Relaxed structures: Fm-3m ZrN(100) on R-3 MgPSe3(0001)

10 cells of ZrN(100) on 3 of MgPSe3(0001), with [01-1] along [1-210]; the film is strained by +2.5% and −1.3% in the plane and +0.0% along its normal. The learned potential PET-MAD placed the film on the substrate, for up to three pairs of terminations. DFT then relaxed up to 6 Å on each side of the interface, with the rest of the substrate held and the rest of the film rigid, and the same atoms of each slab alone.

The interface (18 Mg, 60 N, 18 P, 54 Se and 60 Zr atoms), relaxed in r2SCAN+rVV10:
210
Lattice="6.3918 0 0 -3.1959 16.6064 0 0 0 44.8" pbc="T T F"
Se 4.251 0.018 6.83
Se 1.085 1.837 6.83
Se 4.244 3.675 6.831
Se 1.055 5.553 6.83
Se 4.281 7.373 6.83
Se 1.048 9.21 6.831
Se 4.251 11.089 6.83
Se 1.085 12.908 6.83
Se -2.148 14.746 6.831
P 3.195 1.844 7.433
P -0.001 7.38 7.433
P 3.195 12.915 7.433
Mg -0.004 3.691 8.537
Mg 3.192 9.227 8.537
Mg -0.004 14.762 8.537
Mg 6.388 0.001 8.554
Mg 3.192 5.537 8.554
Mg -0.004 11.072 8.554
P 3.195 1.847 9.646
P -0.001 7.382 9.646
P 3.195 12.918 9.646
Se 2.148 0.017 10.252
Se 5.304 1.856 10.255
Se 2.131 3.669 10.251
Se -1.048 5.552 10.252
Se 2.108 7.391 10.255
Se -1.065 9.204 10.251
Se 2.148 11.088 10.252
Se -1.088 12.927 10.255
Se 2.131 14.739 10.251
Se 1.035 1.837 13.539
Se 4.269 3.72 13.539
Se 1.087 5.513 13.539
Se 4.231 7.373 13.539
Se 1.073 9.256 13.539
Se -2.109 11.049 13.539
Se 1.035 12.908 13.539
Se -2.122 14.791 13.539
Se 1.087 16.584 13.539
P 0 0 14.143
P 3.196 5.535 14.143
P 0 11.071 14.143
Mg 3.196 1.845 15.225
Mg 0 7.381 15.225
Mg 3.196 12.916 15.225
Mg 0 3.69 15.275
Mg 3.196 9.226 15.275
Mg 0 14.761 15.275
P 0 0 16.358
P 3.196 5.535 16.358
P 0 11.071 16.358
Se 2.109 0.022 16.962
Se 5.318 1.815 16.962
Se 2.161 3.698 16.962
Se 5.305 5.558 16.962
Se 2.122 7.351 16.962
Se -1.035 9.234 16.962
Se 2.109 11.093 16.962
Se -1.073 12.886 16.962
Se 2.161 14.769 16.962
Se 4.163 0.192 20.109
Se 0.977 13.156 20.123
Se -2.16 14.959 20.146
Se 1.065 2.161 20.393
Se 4.362 3.879 20.406
Se 1.032 5.661 20.426
Se 4.232 7.709 20.413
Se 1.141 9.445 20.378
Se 4.202 11.214 20.352
P -0.049 14.977 20.747
P 3.173 9.456 21.249
P 0.002 3.904 21.272
Mg 6.334 0.221 21.725
Mg 3.12 13.129 21.752
Mg 3.242 2.032 21.932
Mg 3.251 5.742 21.941
Mg 0.04 7.641 21.949
Mg -0.015 11.311 21.867
P -0.026 14.989 22.979
Se 2.027 0.184 23.548
Se 1.996 11.636 23.549
Se 2.103 14.963 23.54
Se 5.28 1.681 23.575
Se -1.078 6.023 23.621
Se 2.115 7.376 23.624
Se -1.178 13.21 23.573
Se 2.323 3.818 23.651
P -0.004 3.891 23.687
P 3.146 9.515 23.673
Se -0.929 9.613 23.659
Zr 2.244 10.241 26.278
Zr 2.204 0.237 26.438
Zr 5.398 0.265 26.373
N 0.629 1.902 26.446
Zr 5.432 3.537 26.356
Zr 2.234 3.569 26.417
Zr -0.98 6.855 26.376
Zr 2.217 6.894 26.392
Zr -0.954 10.186 26.409
N 3.823 11.859 26.428
Zr -0.999 13.514 26.442
Zr 2.194 13.531 26.399
N -2.587 15.187 26.431
N 0.594 15.189 26.424
N 3.792 1.907 26.468
N 0.636 5.248 26.473
N 3.812 5.221 26.47
N 0.63 8.541 26.454
N 3.839 8.5 26.475
N 0.595 11.868 26.463
N 2.213 0.243 28.633
N 5.408 0.245 28.578
N 2.218 3.564 28.63
N 5.415 3.565 28.584
N -0.973 6.887 28.601
N 2.221 6.886 28.616
N -0.975 10.201 28.62
N 2.222 10.201 28.564
N -0.984 13.524 28.632
N 2.213 13.525 28.583
Zr 0.617 1.904 28.692
Zr 3.815 1.906 28.697
Zr 0.622 5.225 28.697
Zr 3.822 5.223 28.695
Zr 3.815 8.548 28.687
Zr 0.633 8.554 28.685
Zr 0.622 11.853 28.692
Zr 3.81 11.851 28.686
Zr -2.588 15.192 28.687
Zr 0.613 15.191 28.684
Zr 2.219 0.241 30.955
Zr 5.415 0.241 30.955
N 0.622 1.901 30.955
N 3.817 1.901 30.955
Zr 2.219 3.562 30.955
Zr 5.415 3.562 30.955
N 0.621 5.223 30.955
N 3.817 5.223 30.955
Zr -0.977 6.883 30.955
Zr 2.219 6.883 30.955
N 0.622 8.544 30.955
N 3.817 8.544 30.955
Zr -0.976 10.204 30.955
Zr 2.219 10.204 30.955
N 0.622 11.865 30.955
N 3.817 11.865 30.955
Zr -0.977 13.526 30.955
Zr 2.219 13.526 30.955
N -2.574 15.186 30.955
N 0.621 15.186 30.955
N 2.219 0.241 33.245
N 5.415 0.241 33.245
Zr 0.622 1.901 33.245
Zr 3.817 1.901 33.245
N 2.219 3.562 33.245
N 5.415 3.562 33.245
Zr 0.621 5.223 33.245
Zr 3.817 5.223 33.245
N -0.977 6.883 33.245
N 2.219 6.883 33.245
Zr 0.622 8.544 33.245
Zr 3.817 8.544 33.245
N -0.976 10.204 33.245
N 2.219 10.204 33.245
Zr 0.622 11.865 33.245
Zr 3.817 11.865 33.245
N -0.977 13.526 33.245
N 2.219 13.526 33.245
Zr -2.574 15.186 33.245
Zr 0.621 15.186 33.245
Zr 2.219 0.239 35.517
Zr 5.415 0.239 35.517
Zr 2.219 3.561 35.517
Zr 5.415 3.561 35.517
Zr -0.977 6.882 35.517
Zr 2.219 6.882 35.517
Zr -0.977 10.203 35.517
Zr 2.219 10.203 35.517
Zr -0.977 13.525 35.517
Zr 2.219 13.525 35.517
N 0.624 1.9 35.55
N 3.819 1.9 35.55
N 0.624 5.222 35.55
N 3.819 5.222 35.55
N 0.624 8.543 35.55
N 3.819 8.543 35.55
N 0.623 11.864 35.55
N 3.819 11.864 35.55
N -2.572 15.185 35.55
N 0.624 15.185 35.55
Zr 0.623 1.902 37.696
Zr 3.819 1.902 37.696
Zr 0.623 5.223 37.696
Zr 3.819 5.223 37.696
Zr 0.623 8.544 37.696
Zr 3.819 8.544 37.696
Zr 0.623 11.866 37.696
Zr 3.819 11.866 37.696
Zr -2.573 15.187 37.696
Zr 0.623 15.187 37.696
N 2.224 0.241 37.89
N 5.42 0.241 37.89
N 2.224 3.563 37.89
N 5.42 3.563 37.89
N -0.972 6.884 37.89
N 2.224 6.884 37.89
N -0.972 10.205 37.89
N 2.224 10.205 37.89
N -0.972 13.526 37.89
N 2.224 13.526 37.89

The strained slab of Fm-3m ZrN(100) alone (60 N and 60 Zr atoms), relaxed in r2SCAN+rVV10:
120
Lattice="6.3918 0 0 -3.1959 16.6064 0 0 0 25.6" pbc="T T F"
N 0.608 2.182 7.049
N 3.804 2.182 7.049
N 0.609 5.503 7.049
N 3.804 5.503 7.049
N 0.608 8.825 7.049
N 3.804 8.825 7.049
N 0.609 12.146 7.049
N 3.804 12.146 7.049
N -2.587 15.467 7.049
N 0.608 15.467 7.049
Zr 2.206 0.521 7.217
Zr 5.402 0.522 7.217
Zr 2.206 3.843 7.217
Zr 5.402 3.843 7.217
Zr -0.99 7.164 7.217
Zr 2.206 7.164 7.217
Zr -0.99 10.485 7.217
Zr 2.206 10.485 7.217
Zr -0.99 13.806 7.217
Zr 2.206 13.807 7.217
N 2.206 0.522 9.361
N 5.402 0.521 9.361
Zr 0.608 2.182 9.4
Zr 3.804 2.182 9.4
N 2.206 3.843 9.361
N 5.402 3.843 9.361
Zr 0.608 5.503 9.4
Zr 3.804 5.503 9.4
N -0.99 7.164 9.361
N 2.206 7.164 9.361
Zr 0.608 8.825 9.4
Zr 3.804 8.825 9.4
N -0.99 10.485 9.361
N 2.206 10.485 9.361
Zr 0.608 12.146 9.4
Zr 3.804 12.146 9.4
N -0.99 13.807 9.361
N 2.206 13.807 9.361
Zr -2.588 15.467 9.4
Zr 0.608 15.467 9.4
Zr 2.206 0.521 11.655
Zr 5.402 0.521 11.655
N 0.608 2.182 11.655
N 3.804 2.182 11.655
Zr 2.206 3.843 11.655
Zr 5.402 3.843 11.655
N 0.608 5.503 11.655
N 3.804 5.503 11.655
Zr -0.99 7.164 11.655
Zr 2.206 7.164 11.655
N 0.608 8.825 11.655
N 3.804 8.825 11.655
Zr -0.99 10.485 11.655
Zr 2.206 10.485 11.655
N 0.608 12.146 11.655
N 3.804 12.146 11.655
Zr -0.99 13.806 11.655
Zr 2.206 13.806 11.655
N -2.588 15.467 11.655
N 0.608 15.467 11.655
N 2.206 0.521 13.946
N 5.402 0.521 13.946
Zr 0.608 2.182 13.946
Zr 3.804 2.182 13.946
N 2.206 3.843 13.946
N 5.402 3.843 13.946
Zr 0.608 5.503 13.946
Zr 3.804 5.503 13.946
N -0.99 7.164 13.946
N 2.206 7.164 13.946
Zr 0.608 8.825 13.946
Zr 3.804 8.825 13.946
N -0.99 10.485 13.946
N 2.206 10.485 13.946
Zr 0.608 12.146 13.946
Zr 3.804 12.146 13.946
N -0.99 13.806 13.946
N 2.206 13.806 13.946
Zr -2.588 15.467 13.946
Zr 0.608 15.467 13.946
Zr 2.205 0.52 16.217
Zr 5.401 0.52 16.217
Zr 2.205 3.841 16.217
Zr 5.401 3.841 16.217
Zr -0.991 7.163 16.217
Zr 2.205 7.163 16.217
Zr -0.99 10.484 16.217
Zr 2.205 10.484 16.217
Zr -0.991 13.805 16.217
Zr 2.205 13.805 16.217
N 0.61 2.181 16.25
N 3.806 2.181 16.25
N 0.61 5.502 16.25
N 3.806 5.502 16.25
N 0.61 8.824 16.25
N 3.806 8.824 16.25
N 0.61 12.145 16.25
N 3.806 12.145 16.25
N -2.586 15.466 16.25
N 0.61 15.466 16.25
Zr 0.61 2.182 18.397
Zr 3.805 2.182 18.397
Zr 0.61 5.504 18.397
Zr 3.805 5.504 18.397
Zr 0.61 8.825 18.397
Zr 3.805 8.825 18.397
Zr 0.61 12.146 18.397
Zr 3.805 12.146 18.397
Zr -2.586 15.467 18.397
Zr 0.61 15.467 18.397
N 2.21 0.522 18.59
N 5.406 0.522 18.59
N 2.21 3.843 18.59
N 5.406 3.843 18.59
N -0.986 7.165 18.59
N 2.21 7.165 18.59
N -0.986 10.486 18.59
N 2.21 10.486 18.59
N -0.986 13.807 18.59
N 2.21 13.807 18.59
